Relaxed surfaces of Ni2Si3 (P63/mmc)

Miller indices refer to the conventional cell with roughly a = 3.7 Å, c = 11.2 Å. A slab's termination, or an adsorbate's site, needn't be the most stable one. Unless it was free, the lattice is the bulk crystal's, which may come from another functional.

A (10-13) slab (20 Ni and 30 Si atoms), relaxed in r2SCAN:
50
Lattice="3.6564 0 0 1.8282 14.5929 0 0 0 25.5373" pbc="T T F"
Si 1.829 9.283 7.126
Si 1.83 0.161 7.776
Ni 3.657 10.401 7.782
Si 1.829 11.724 7.786
Si 3.658 1.575 8.021
Si 1.829 7.232 8.196
Ni 3.657 5.947 8.539
Si 1.829 4.652 8.617
Ni 3.657 12.691 8.785
Ni 3.658 3.527 9.097
Ni 1.829 1.888 9.475
Ni 1.829 9.118 9.56
Si 3.658 7.745 9.93
Si 3.657 10.629 10.015
Si 1.829 12.731 10.265
Si 3.657 14.459 10.329
Si 3.657 5.241 10.729
Ni 1.829 3.807 10.96
Si 3.657 2.168 11.074
Ni 1.828 10.716 11.401
Ni 1.829 14.487 11.715
Ni 3.657 6.979 12.124
Si 1.828 8.506 12.162
Si 1.829 5.579 12.454
Si 3.656 10.676 12.732
Si 1.828 12.489 12.805
Si 1.828 2.993 13.084
Si 1.829 0.066 13.375
Ni 3.656 1.593 13.413
Ni 3.655 8.678 13.822
Ni 3.657 12.449 14.136
Si 3.656 6.404 14.464
Ni 1.828 4.765 14.577
Si 3.656 3.331 14.809
Si 1.827 8.706 15.209
Si 3.656 10.434 15.272
Si 1.828 12.537 15.522
Si 3.655 0.828 15.607
Ni 3.655 14.047 15.977
Ni 1.827 6.684 16.062
Ni 3.655 5.045 16.44
Ni 1.828 10.474 16.752
Si 1.827 3.92 16.92
Ni 3.656 2.626 16.998
Si 1.827 1.34 17.341
Si 3.655 6.998 17.516
Si 1.827 8.412 17.761
Si 3.656 11.441 17.751
Ni 1.827 12.765 17.755
Si 3.656 13.882 18.411

A (10-10) slab (16 Ni and 24 Si atoms), relaxed in r2SCAN:
40
Lattice="3.6564 0 0 0 11.0774 0 0 0 26.6462" pbc="T T F"
Si 0 2.769 7.482
Ni 1.828 1.584 8.121
Ni 1.828 3.955 8.121
Si 1.828 6.224 8.107
Si 1.828 10.392 8.107
Si 0 0.698 9.122
Si 0 4.841 9.122
Ni 0 7.116 9.152
Ni 0 9.5 9.152
Si 1.828 8.308 10.054
Si 1.828 2.769 10.215
Si 0 6.232 11.224
Si 0 10.384 11.224
Ni 0 1.591 11.261
Ni 0 3.947 11.261
Ni 1.828 7.125 12.232
Ni 1.828 9.491 12.232
Si 1.828 0.712 12.288
Si 1.828 4.827 12.288
Si 0 8.308 13.274
Si 0 2.769 13.372
Ni 1.828 1.587 14.415
Ni 1.828 3.952 14.415
Si 1.828 6.251 14.358
Si 1.828 10.366 14.358
Si 0 0.693 15.423
Si 0 4.845 15.423
Ni 0 7.13 15.385
Ni 0 9.486 15.385
Si 1.828 8.308 16.431
Si 1.828 2.769 16.592
Ni 0 1.577 17.494
Ni 0 3.962 17.494
Si 0 6.237 17.524
Si 0 10.379 17.524
Si 1.828 0.686 18.54
Si 1.828 4.853 18.54
Ni 1.828 7.122 18.525
Ni 1.828 9.494 18.525
Si 0 8.308 19.164

A (20-25) slab (32 Ni and 48 Si atoms), relaxed in r2SCAN:
80
Lattice="3.6564 0 0 1.8282 27.2308 0 0 0 23.6411" pbc="T T F"
Si 1.828 11.406 7.076
Si 1.828 26.243 7.133
Si 1.828 4.511 7.264
Ni 3.656 16.788 7.312
Si 3.656 6.039 7.421
Ni 3.656 10.041 7.429
Si 3.656 1.483 7.592
Ni 1.828 0.159 7.762
Si 1.828 8.712 7.829
Si 1.828 24.274 8.335
Ni 1.828 13.251 8.416
Si 3.656 14.749 8.352
Si 3.656 18.73 8.378
Ni 1.828 2.555 8.512
Si 1.828 17.032 8.479
Si 3.656 11.985 8.647
Ni 1.828 6.474 8.654
Ni 3.656 23.026 8.812
Si 1.828 21.716 8.91
Ni 3.656 20.643 9.512
Si 3.656 9.599 9.633
Ni 1.828 26.274 9.603
Si 1.828 4.51 9.812
Ni 1.828 15.154 9.822
Ni 1.828 18.979 9.818
Si 1.828 0.636 9.935
Si 3.656 2.729 9.968
Ni 1.828 8.32 10.125
Si 3.656 24.917 10.054
Si 3.656 6.811 10.259
Si 1.828 13.047 10.846
Ni 3.656 11.529 10.92
Si 1.828 17.087 10.999
Si 3.656 22.448 11.01
Si 3.656 15.274 11.103
Ni 3.656 4.622 11.219
Ni 3.656 0.818 11.318
Si 1.828 10.238 11.333
Ni 1.828 20.937 11.356
Si 3.656 19.388 11.546
Si 1.828 25.868 12.095
Si 1.828 7.787 12.308
Ni 3.656 17.207 12.323
Ni 3.656 24.319 12.285
Ni 3.656 13.403 12.422
Si 3.656 2.751 12.539
Si 1.828 0.938 12.643
Si 1.828 22.808 12.631
Ni 3.656 6.496 12.721
Si 1.828 4.978 12.795
Si 3.656 11.214 13.383
Ni 1.828 9.705 13.516
Si 1.828 20.339 13.587
Si 3.656 15.296 13.673
Si 1.828 17.389 13.706
Ni 1.828 2.871 13.819
Si 1.828 13.515 13.829
Ni 3.656 26.276 13.823
Si 3.656 8.426 14.008
Ni 3.656 18.981 14.038
Ni 1.828 24.613 14.13
Si 3.656 23.54 14.731
Ni 1.828 22.23 14.829
Si 3.656 6.04 14.995
Ni 1.828 11.551 14.987
Ni 1.828 15.47 15.129
Si 1.828 0.993 15.162
Ni 1.828 4.774 15.225
Si 3.656 3.276 15.289
Si 3.656 20.982 15.307
Si 1.828 26.526 15.263
Si 1.828 9.313 15.812
Ni 1.828 17.866 15.879
Si 3.656 16.542 16.049
Ni 3.656 7.984 16.212
Si 3.656 11.986 16.221
Ni 3.656 1.237 16.329
Si 1.828 13.514 16.377
Si 3.656 19.013 16.508
Si 1.828 6.619 16.565

A (10-11) slab (16 Ni and 24 Si atoms), relaxed in r2SCAN with the first 14 atoms held:
40
Lattice="3.6564 0 0 1.8282 11.5211 0 0 0 26.3404" pbc="T T F"
Ni 3.656 2.641 11.375
Si 3.656 10.755 11.499
Si 1.828 7.118 11.557
Si 3.656 4.849 12.006
Si 1.828 3.191 12.63
Si 3.656 0.922 13.079
Si 3.656 8.806 13.137
Ni 1.828 5.399 13.261
Ni 3.656 11.015 13.769
Ni 1.828 7.676 13.912
Ni 1.828 1.771 14.42
Si 1.828 9.885 14.543
Si 3.656 6.247 14.602
Si 1.828 3.979 15.051
Si 3.656 10.516 7.055
Si 3.656 2.505 7.465
Ni 1.828 1.192 7.733
Ni 1.828 9.31 7.831
Ni 1.828 3.525 8.335
Si 3.656 0.019 8.398
Si 3.656 8.128 8.645
Si 1.828 5.727 8.895
Si 3.656 4.08 9.581
Si 1.828 1.808 10.063
Si 1.828 9.619 10.07
Ni 3.656 6.287 10.161
Ni 3.656 0.332 10.704
Ni 3.656 8.548 10.919
Si 3.656 2.346 15.652
Si 1.828 0.04 16.218
Ni 3.656 4.556 16.215
Si 1.828 7.955 16.217
Ni 1.828 10.183 16.773
Ni 3.656 6.827 16.909
Ni 3.656 0.979 17.414
Si 1.828 5.397 17.46
Si 3.656 9.031 17.524
Si 3.656 3.187 18.08
Si 1.828 1.559 18.619
Ni 1.828 3.806 19.109
